Relaxed surfaces of Sc5Ru4Au (P4/mmm)

Miller indices refer to the conventional cell with roughly a = 3.2 Å, c = 16.2 Å. A slab's termination, or an adsorbate's site, needn't be the most stable one. Unless it was free, the lattice is the bulk crystal's, which may come from another functional.

A (110) slab with Au10Sc10 beyond the crystal's formula (Au13Ru12Sc25), relaxed in r2SCAN:
50
Lattice="4.5716 0 0 0 16.1137 0 0 0 24.0432" pbc="T T F"
Sc 2.286 6.362 7.256
Sc 2.286 9.752 7.256
Sc 2.286 3.185 7.447
Au 0 8.057 7.44
Sc 2.286 12.928 7.447
Sc 2.286 0 7.494
Au 0 1.594 7.54
Au 0 4.786 7.464
Au 0 11.328 7.464
Au 0 14.519 7.54
Ru 2.286 4.874 9.628
Au 2.286 8.057 9.578
Ru 2.286 11.24 9.628
Ru 2.286 1.625 9.67
Sc 0 6.331 9.726
Sc 0 9.783 9.726
Ru 2.286 14.489 9.67
Sc 0 3.198 9.833
Sc 0 12.916 9.833
Sc 0 0 9.859
Sc 2.286 0 12.022
Ru 0 1.627 12.022
Sc 2.286 3.194 12.022
Ru 0 4.874 12.022
Sc 2.286 6.314 12.022
Au 0 8.057 12.022
Sc 2.286 9.8 12.022
Ru 0 11.24 12.022
Sc 2.286 12.92 12.022
Ru 0 14.486 12.022
Sc 0 0 14.184
Sc 0 3.198 14.21
Sc 0 12.916 14.21
Sc 0 6.331 14.317
Sc 0 9.783 14.317
Ru 2.286 1.625 14.373
Ru 2.286 4.874 14.415
Ru 2.286 11.24 14.415
Ru 2.286 14.489 14.373
Au 2.286 8.057 14.465
Sc 2.286 0 16.55
Au 0 1.594 16.503
Au 0 14.519 16.503
Sc 2.286 3.185 16.596
Au 0 4.786 16.579
Au 0 8.057 16.603
Au 0 11.328 16.579
Sc 2.286 12.928 16.596
Sc 2.286 6.362 16.787
Sc 2.286 9.752 16.787

A (110) slab with Au8Ru2Sc10 beyond the crystal's formula (Au11Ru14Sc25), relaxed in r2SCAN:
50
Lattice="4.5716 0 0 0 16.1137 0 0 0 24.0432" pbc="T T F"
Sc 2.286 6.299 7.32
Sc 2.286 9.739 7.28
Au 0 7.999 7.416
Sc 2.286 12.956 7.435
Sc 2.286 0.072 7.521
Sc 2.286 3.314 7.55
Au 0 11.325 7.452
Au 0 14.577 7.534
Au 0 1.708 7.554
Ru 0 4.855 7.581
Au 2.286 8.065 9.625
Ru 2.286 11.247 9.597
Ru 2.286 14.511 9.648
Ru 2.286 1.624 9.715
Ru 2.286 4.865 9.75
Sc 0 6.313 9.705
Sc 0 9.783 9.712
Sc 0 3.25 9.843
Sc 0 12.932 9.808
Sc 0 0.028 9.859
Sc 2.286 0 12.022
Ru 0 1.62 12.047
Sc 2.286 6.306 12.037
Au 0 8.057 12.022
Sc 2.286 9.808 12.007
Ru 0 11.248 11.972
Sc 2.286 12.932 11.991
Ru 0 14.494 11.996
Sc 2.286 3.182 12.053
Ru 0 4.866 12.071
Sc 0 3.182 14.235
Sc 0 12.864 14.2
Sc 0 16.085 14.185
Sc 0 6.331 14.332
Sc 0 9.801 14.338
Ru 2.286 11.248 14.294
Ru 2.286 14.49 14.328
Ru 2.286 1.603 14.395
Ru 2.286 4.866 14.447
Au 2.286 8.049 14.419
Au 0 1.537 16.51
Ru 0 11.258 16.462
Sc 2.286 12.8 16.494
Au 0 14.405 16.489
Sc 2.286 16.041 16.522
Sc 2.286 3.158 16.608
Au 0 4.789 16.591
Au 0 8.115 16.627
Sc 2.286 9.815 16.724
Sc 2.286 6.374 16.763

A (110) slab with Au5Sc5 beyond the crystal's formula (Au9Ru16Sc25), relaxed in r2SCAN:
50
Lattice="4.5716 0 0 0 16.1137 0 0 0 24.0432" pbc="T T F"
Sc 2.286 6.324 7.328
Sc 2.286 9.789 7.328
Au 0 8.057 7.377
Sc 2.286 3.303 7.528
Sc 2.286 12.81 7.528
Sc 2.286 0 7.561
Au 0 1.659 7.561
Ru 0 4.869 7.558
Ru 0 11.244 7.558
Au 0 14.454 7.561
Ru 2.286 1.607 9.694
Ru 2.286 4.861 9.716
Sc 0 6.32 9.681
Au 2.286 8.057 9.663
Sc 0 9.794 9.681
Ru 2.286 11.253 9.716
Ru 2.286 14.507 9.694
Sc 0 3.249 9.813
Sc 0 12.864 9.813
Sc 0 0 9.862
Sc 2.286 0 12.022
Ru 0 1.615 12.022
Sc 2.286 3.179 12.022
Ru 0 4.861 12.022
Sc 2.286 6.301 12.022
Au 0 8.057 12.022
Sc 2.286 9.812 12.022
Ru 0 11.253 12.022
Sc 2.286 12.935 12.022
Ru 0 14.499 12.022
Sc 0 0 14.181
Sc 0 3.249 14.23
Sc 0 12.864 14.23
Ru 2.286 1.607 14.349
Ru 2.286 4.861 14.327
Ru 2.286 11.253 14.327
Ru 2.286 14.507 14.349
Sc 0 6.32 14.362
Au 2.286 8.057 14.38
Sc 0 9.794 14.362
Sc 2.286 0 16.482
Au 0 1.659 16.482
Sc 2.286 3.303 16.515
Ru 0 4.869 16.486
Ru 0 11.244 16.486
Sc 2.286 12.81 16.515
Au 0 14.454 16.482
Sc 2.286 6.324 16.715
Au 0 8.057 16.666
Sc 2.286 9.789 16.715

A (110) slab with Ru2Sc8 beyond the crystal's formula (Au4Ru18Sc28), relaxed in r2SCAN:
50
Lattice="4.5716 0 0 0 16.1137 0 0 0 26.329" pbc="T T F"
Sc 2.286 9.847 7.457
Ru 0 11.293 7.589
Sc 2.286 12.882 7.562
Sc 2.286 0.248 7.801
Sc 2.286 3.724 7.823
Sc 0 6.258 9.519
Ru 2.286 14.591 9.646
Ru 2.286 1.681 9.726
Au 2.286 8.014 9.665
Sc 0 9.817 9.679
Ru 2.286 11.316 9.673
Sc 0 12.954 9.722
Ru 2.286 4.826 9.821
Sc 0 0.007 9.906
Sc 0 3.152 9.899
Au 0 8.019 11.944
Ru 0 4.867 12.016
Sc 2.286 6.31 12.033
Sc 2.286 9.815 11.992
Ru 0 11.274 11.959
Sc 2.286 12.938 11.981
Ru 0 14.512 11.993
Sc 2.286 0.007 12.067
Ru 0 1.619 12.059
Sc 2.286 3.194 12.133
Sc 0 12.92 14.196
Ru 2.286 1.602 14.336
Sc 0 3.175 14.348
Sc 0 6.299 14.337
Sc 0 9.804 14.296
Ru 2.286 11.247 14.313
Ru 2.286 14.495 14.27
Sc 0 16.107 14.262
Ru 2.286 4.84 14.37
Au 2.286 8.095 14.385
Sc 2.286 12.961 16.43
Sc 2.286 16.107 16.423
Ru 0 11.288 16.508
Sc 2.286 3.159 16.607
Ru 0 14.433 16.603
Ru 0 1.522 16.683
Ru 0 4.798 16.656
Sc 2.286 6.297 16.65
Au 0 8.1 16.664
Sc 2.286 9.856 16.81
Sc 0 12.39 18.506
Sc 0 15.866 18.528
Ru 2.286 4.821 18.74
Sc 0 3.232 18.767
Sc 0 6.266 18.872

A (110) slab with Au3Sc15 beyond the crystal's formula (Au12Ru36Sc60), relaxed in r2SCAN:
108
Lattice="9.1432 0 0 0 16.1137 0 0 0 26.329" pbc="T T F"
Sc 2.334 6.335 7.347
Sc 6.817 6.33 7.339
Sc 2.334 9.779 7.347
Sc 6.817 9.784 7.339
Au 0.003 8.057 7.416
Au 4.577 8.057 7.409
Sc 2.733 3.204 7.609
Sc 6.43 3.202 7.611
Ru 4.577 4.924 7.602
Ru 4.577 11.19 7.602
Sc 2.733 12.909 7.609
Sc 6.43 12.912 7.611
Sc 1.98 0 7.814
Sc 7.164 0 7.814
Sc 0.005 3.13 9.645
Ru 2.295 4.824 9.65
Ru 6.855 4.818 9.645
Sc 0.007 6.217 9.618
Au 2.245 8.057 9.631
Au 6.903 8.057 9.61
Sc 0.007 9.897 9.618
Ru 2.295 11.29 9.65
Ru 6.855 11.295 9.645
Sc 0.005 12.984 9.645
Sc 4.572 0 9.75
Ru 2.288 1.596 9.681
Ru 6.86 1.595 9.682
Sc 4.571 6.345 9.743
Sc 4.571 9.768 9.743
Ru 2.288 14.518 9.681
Ru 6.86 14.519 9.682
Sc 0.003 0 10.045
Sc 4.575 3.223 9.951
Sc 4.575 12.89 9.951
Ru 0.008 4.829 11.949
Au 0 8.057 11.905
Ru 0.008 11.285 11.949
Ru 0.002 1.648 12.024
Ru 4.57 1.593 12.017
Sc 2.254 3.187 12.032
Sc 6.892 3.176 12.038
Sc 2.268 6.299 12.022
Sc 6.878 6.287 11.979
Sc 2.268 9.815 12.022
Sc 6.878 9.827 11.979
Sc 2.254 12.926 12.032
Sc 6.892 12.937 12.038
Ru 0.002 14.465 12.024
Ru 4.57 14.521 12.017
Sc 2.319 0 12.07
Sc 6.825 0 12.057
Ru 4.564 4.867 12.056
Au 4.571 8.057 12.067
Ru 4.564 11.247 12.056
Sc 4.604 0 14.272
Sc 9.111 0 14.259
Ru 2.284 1.648 14.305
Ru 6.859 1.593 14.312
Sc 0.032 3.187 14.297
Sc 4.537 3.176 14.291
Ru 6.865 4.867 14.273
Sc 0.018 6.299 14.307
Au 6.858 8.057 14.262
Sc 0.018 9.815 14.307
Ru 6.865 11.247 14.273
Sc 0.032 12.926 14.297
Sc 4.537 12.937 14.291
Ru 2.284 14.465 14.305
Ru 6.859 14.521 14.312
Ru 2.278 4.829 14.38
Sc 4.551 6.287 14.35
Au 2.285 8.057 14.424
Sc 4.551 9.827 14.35
Ru 2.278 11.285 14.38
Sc 2.283 0 16.284
Sc 6.854 3.223 16.378
Sc 6.854 12.89 16.378
Sc 6.857 0 16.579
Ru 4.569 1.595 16.648
Ru 9.141 1.596 16.649
Sc 6.858 6.345 16.586
Sc 6.858 9.768 16.586
Ru 4.569 14.519 16.648
Ru 9.141 14.518 16.649
Sc 2.281 3.13 16.684
Ru 4.574 4.818 16.684
Ru 9.134 4.824 16.679
Sc 2.279 6.217 16.711
Au 0.04 8.057 16.698
Au 4.526 8.057 16.719
Sc 2.279 9.897 16.711
Ru 4.574 11.295 16.684
Ru 9.134 11.29 16.679
Sc 2.281 12.984 16.684
Sc 0.306 0 18.515
Sc 4.265 0 18.515
Sc 4.999 3.202 18.718
Sc 8.696 3.204 18.72
Ru 6.852 4.924 18.727
Ru 6.852 11.19 18.727
Sc 4.999 12.912 18.718
Sc 8.696 12.909 18.72
Au 2.283 8.057 18.913
Au 6.852 8.057 18.92
Sc 4.612 6.33 18.99
Sc 9.095 6.335 18.982
Sc 4.612 9.784 18.99
Sc 9.095 9.779 18.982

A (110) slab with Au2Ru2Sc10 beyond the crystal's formula (Au10Ru34Sc50), relaxed in r2SCAN:
94
Lattice="9.1432 0 0 0 16.1137 0 0 0 24.0432" pbc="T T F"
Sc 2.279 6.298 7.35
Sc 6.864 6.298 7.35
Au 4.572 8.038 7.411
Au 0 8.059 7.414
Sc 2.347 9.781 7.383
Sc 6.796 9.781 7.383
Sc 2.497 0.05 7.639
Sc 6.646 0.05 7.639
Ru 4.572 1.647 7.616
Sc 2.344 3.264 7.589
Sc 6.799 3.264 7.589
Ru 4.572 4.823 7.58
Ru 0 4.883 7.612
Ru 4.572 11.221 7.556
Sc 2.583 12.93 7.558
Sc 6.56 12.93 7.558
Ru 4.572 14.598 7.617
Sc 0 9.867 9.635
Ru 2.285 1.618 9.74
Ru 6.858 1.618 9.74
Ru 2.282 4.848 9.739
Ru 6.861 4.848 9.739
Sc 0 6.297 9.706
Sc 4.572 6.306 9.704
Au 2.274 8.057 9.666
Au 6.869 8.057 9.666
Sc 4.572 9.804 9.723
Ru 2.28 11.271 9.652
Ru 6.863 11.271 9.652
Sc 0 12.969 9.707
Ru 2.281 14.508 9.7
Ru 6.862 14.508 9.7
Sc 0 0.019 9.795
Sc 0 3.188 9.757
Sc 4.572 3.21 9.819
Sc 4.572 0.019 9.879
Sc 4.572 12.925 9.863
Sc 2.25 0 12.022
Sc 6.893 0 12.022
Ru 4.572 1.626 12.028
Sc 2.249 3.182 12.039
Sc 6.894 3.182 12.039
Ru 4.572 4.869 12.02
Sc 2.27 6.295 12.036
Sc 6.874 6.295 12.036
Au 0 8.057 12.022
Au 4.572 8.057 12.022
Sc 2.27 9.819 12.007
Sc 6.874 9.819 12.007
Ru 4.572 11.245 12.023
Ru 0 11.29 11.961
Sc 2.249 12.931 12.004
Sc 6.894 12.931 12.004
Ru 0 14.508 11.992
Ru 4.572 14.487 12.016
Ru 0 1.606 12.051
Ru 0 4.824 12.083
Sc 4.572 3.188 14.18
Sc 4.572 12.904 14.224
Sc 0 16.095 14.248
Sc 4.572 16.095 14.164
Ru 2.281 1.605 14.343
Ru 6.862 1.605 14.343
Sc 0 3.145 14.336
Sc 4.572 6.31 14.32
Sc 0 9.817 14.337
Sc 4.572 9.808 14.339
Ru 2.282 11.266 14.304
Ru 6.861 11.266 14.304
Sc 0 12.926 14.287
Ru 2.285 14.496 14.304
Ru 6.858 14.496 14.304
Ru 2.28 4.843 14.391
Ru 6.863 4.843 14.391
Sc 0 6.247 14.408
Au 2.274 8.057 14.377
Au 6.869 8.057 14.377
Ru 4.572 1.516 16.426
Ru 0 11.231 16.431
Ru 4.572 14.467 16.427
Sc 2.497 16.064 16.404
Sc 6.646 16.064 16.404
Sc 2.583 3.183 16.485
Sc 6.56 3.183 16.485
Ru 4.572 4.893 16.487
Ru 4.572 11.291 16.463
Sc 2.344 12.85 16.454
Sc 6.799 12.85 16.454
Au 0 8.055 16.629
Au 4.572 8.076 16.633
Sc 2.347 6.333 16.66
Sc 6.796 6.333 16.66
Sc 2.279 9.815 16.693
Sc 6.864 9.815 16.693
